Relaxed crystal structures

CsPO3 (Pnma), relaxed in r2SCAN0:
{"group": "Pnma", "cell": {"a": 4.557, "b": 6.509, "c": 13.262}, "sites": [["Cs", "4c", 0.2166, 0.25, 0.0957], ["P", "4c", 0.3334, 0.25, 0.8214], ["O", "4c", 0.1695, 0.25, 0.7149], ["O", "8d", 0.2216, 0.5543, 0.3746]]}

CsPO3 (P21/c), relaxed in r2SCAN0:
{"group": "P2_1/n", "cell": {"a": 12.682, "b": 4.301, "c": 6.816, "beta": 84.32}, "sites": [["Cs", "4e", 0.0907, 0.1311, 0.2247], ["P", "4e", 0.8176, 0.5034, 0.3128], ["O", "4e", 0.7772, 0.252, 0.1634], ["O", "4e", 0.9137, 0.6456, 0.2103], ["O", "4e", 0.8212, 0.3629, 0.5099]]}

CsPO3 (Pbcm), relaxed in r2SCAN0:
{"group": "Pbcm", "cell": {"a": 6.042, "b": 14.077, "c": 4.851}, "sites": [["Cs", "4d", 0.8103, 0.3852, 0.25], ["P", "4d", 0.2975, 0.1861, 0.25], ["O", "4d", 0.1622, 0.0987, 0.25], ["O", "4d", 0.5408, 0.1813, 0.25], ["O", "4c", 0.2079, 0.25, 0]]}

KPO3 (Pbcm), no spin, relaxed in r2SCAN0:
{"group": "Pbcm", "cell": {"a": 5.331, "b": 10.64, "c": 4.859}, "sites": [["K", "4d", 0.9602, 0.3954, 0.25], ["P", "4d", 0.486, 0.1628, 0.25], ["O", "4d", 0.2098, 0.1525, 0.25], ["O", "4d", 0.6525, 0.0526, 0.25], ["O", "4c", 0.5789, 0.25, 0]]}

CsPO3 (C2221), relaxed in r2SCAN0:
{"group": "C222_1", "cell": {"a": 7.839, "b": 11.522, "c": 4.234}, "sites": [["Cs", "4b", 0, 0.6875, 0.25], ["P", "4a", 0.1272, 0, 0], ["O", "4b", 0, 0.059, 0.25], ["O", "8c", 0.2212, 0.096, 0.8475]]}

CsPO3 (P-421c), relaxed in r2SCAN0:
{"group": "P-42_1c", "cell": {"a": 8.674, "c": 11.586}, "sites": [["Cs", "8e", 0.5446, 0.2494, 0.1844], ["P", "8e", 0.211, 0.0922, 0.0361], ["O", "8e", 0.2516, 0.0321, 0.1517], ["O", "8e", 0.3171, 0.1986, -0.023], ["O", "8e", 0.0447, 0.1724, 0.0516]]}

CsPO3 (P212121), relaxed in r2SCAN0:
{"group": "P2_12_12_1", "cell": {"a": 12.685, "b": 4.296, "c": 6.773}, "sites": [["Cs", "4a", 0.1604, 0.8693, 0.806], ["P", "4a", 0.0669, 0.5005, 0.327], ["O", "4a", 0.0272, 0.2499, 0.1681], ["O", "4a", 0.1631, 0.6419, 0.2431], ["O", "4a", 0.0692, 0.3597, 0.5259]]}

CsPO3 (Pma2), relaxed in r2SCAN0:
{"group": "Pma2", "cell": {"a": 4.913, "b": 6.845, "c": 5.734}, "sites": [["Cs", "2c", 0.25, 0.7203, 0.39], ["P", "2c", 0.25, 0.1332, 0.9144], ["O", "2c", 0.25, 0.308, 0.064], ["O", "2c", 0.25, 0.1476, 0.6579], ["O", "2a", 0, 0, 0.0025]]}

CsPO3 (P-421c), relaxed in r2SCAN0:
{"group": "P-42_1c", "cell": {"a": 8.025, "c": 11.438}, "sites": [["Cs", "4d", 0, 0.5, 0.2477], ["Cs", "4c", 0, 0, 0.3308], ["P", "8e", 0.2049, -0.153, 0.0299], ["O", "8e", 0.1872, -0.2232, 0.1488], ["O", "8e", 0.3536, -0.1942, -0.0396], ["O", "8e", 0.1902, 0.0456, 0.0497]]}

CsPO3 (I-4), relaxed in r2SCAN0:
{"group": "I-4", "cell": {"a": 7.965, "c": 11.605}, "sites": [["Cs", "2c", 0, 0.5, 0.25], ["Cs", "2d", 0, 0.5, 0.75], ["Cs", "4e", 0, 0, 0.3362], ["P", "8g", 0.2104, -0.1485, 0.0336], ["O", "8g", 0.1917, -0.2085, 0.1537], ["O", "8g", 0.3629, -0.1944, -0.0306], ["O", "8g", 0.1942, 0.0529, 0.0451]]}

CsPO3 (Cmce), relaxed in r2SCAN:
{"group": "Cmce", "cell": {"a": 11.732, "b": 11.485, "c": 11.186}, "sites": [["Cs", "8e", 0.25, 0.2688, 0.25], ["Cs", "8f", 0, 0.682, 0.0244], ["P", "8d", 0.1904, 0, 0], ["P", "8f", 0, 0.0086, 0.1808], ["O", "8f", 0, -0.0551, 0.2962], ["O", "8f", 0, 0.138, 0.1775], ["O", "16g", 0.2525, 0.1059, 0.0392], ["O", "16g", 0.1048, -0.0452, 0.1039]]}

CsPO3 (P21/c), relaxed in r2SCAN:
{"group": "P2_1/n", "cell": {"a": 8.046, "b": 11.533, "c": 8.048, "beta": 90.58}, "sites": [["Cs", "4e", 0.4766, 0.2574, 0.0027], ["Cs", "4e", 0.4727, 0.1685, 0.4952], ["P", "4e", 0.2211, -0.0361, -0.1565], ["P", "4e", 0.1493, 0.0146, 0.2011], ["O", "4e", 0.2293, -0.0384, 0.3498], ["O", "4e", 0.167, 0.1413, 0.1703], ["O", "4e", 0.351, 0.0517, -0.19], ["O", "4e", 0.236, -0.1544, -0.2293], ["O", "4e", 0.2052, -0.0604, 0.0416], ["O", "4e", -0.0454, -0.0229, 0.2067]]}

CsPO3 (P213), relaxed in r2SCAN0:
{"group": "P2_13", "cell": {"a": 10.673}, "sites": [["Cs", "4a", 0.1679, 0.1679, 0.1679], ["Cs", "4a", 0.7739, 0.7739, 0.7739], ["Cs", "4a", 0.5202, 0.5202, 0.5202], ["P", "12b", 0.0921, -0.0353, -0.1307], ["O", "12b", 0.2207, 0.0144, -0.1413], ["O", "12b", 0.041, -0.1128, -0.233], ["O", "12b", -0.1052, 0.0022, 0.083]]}
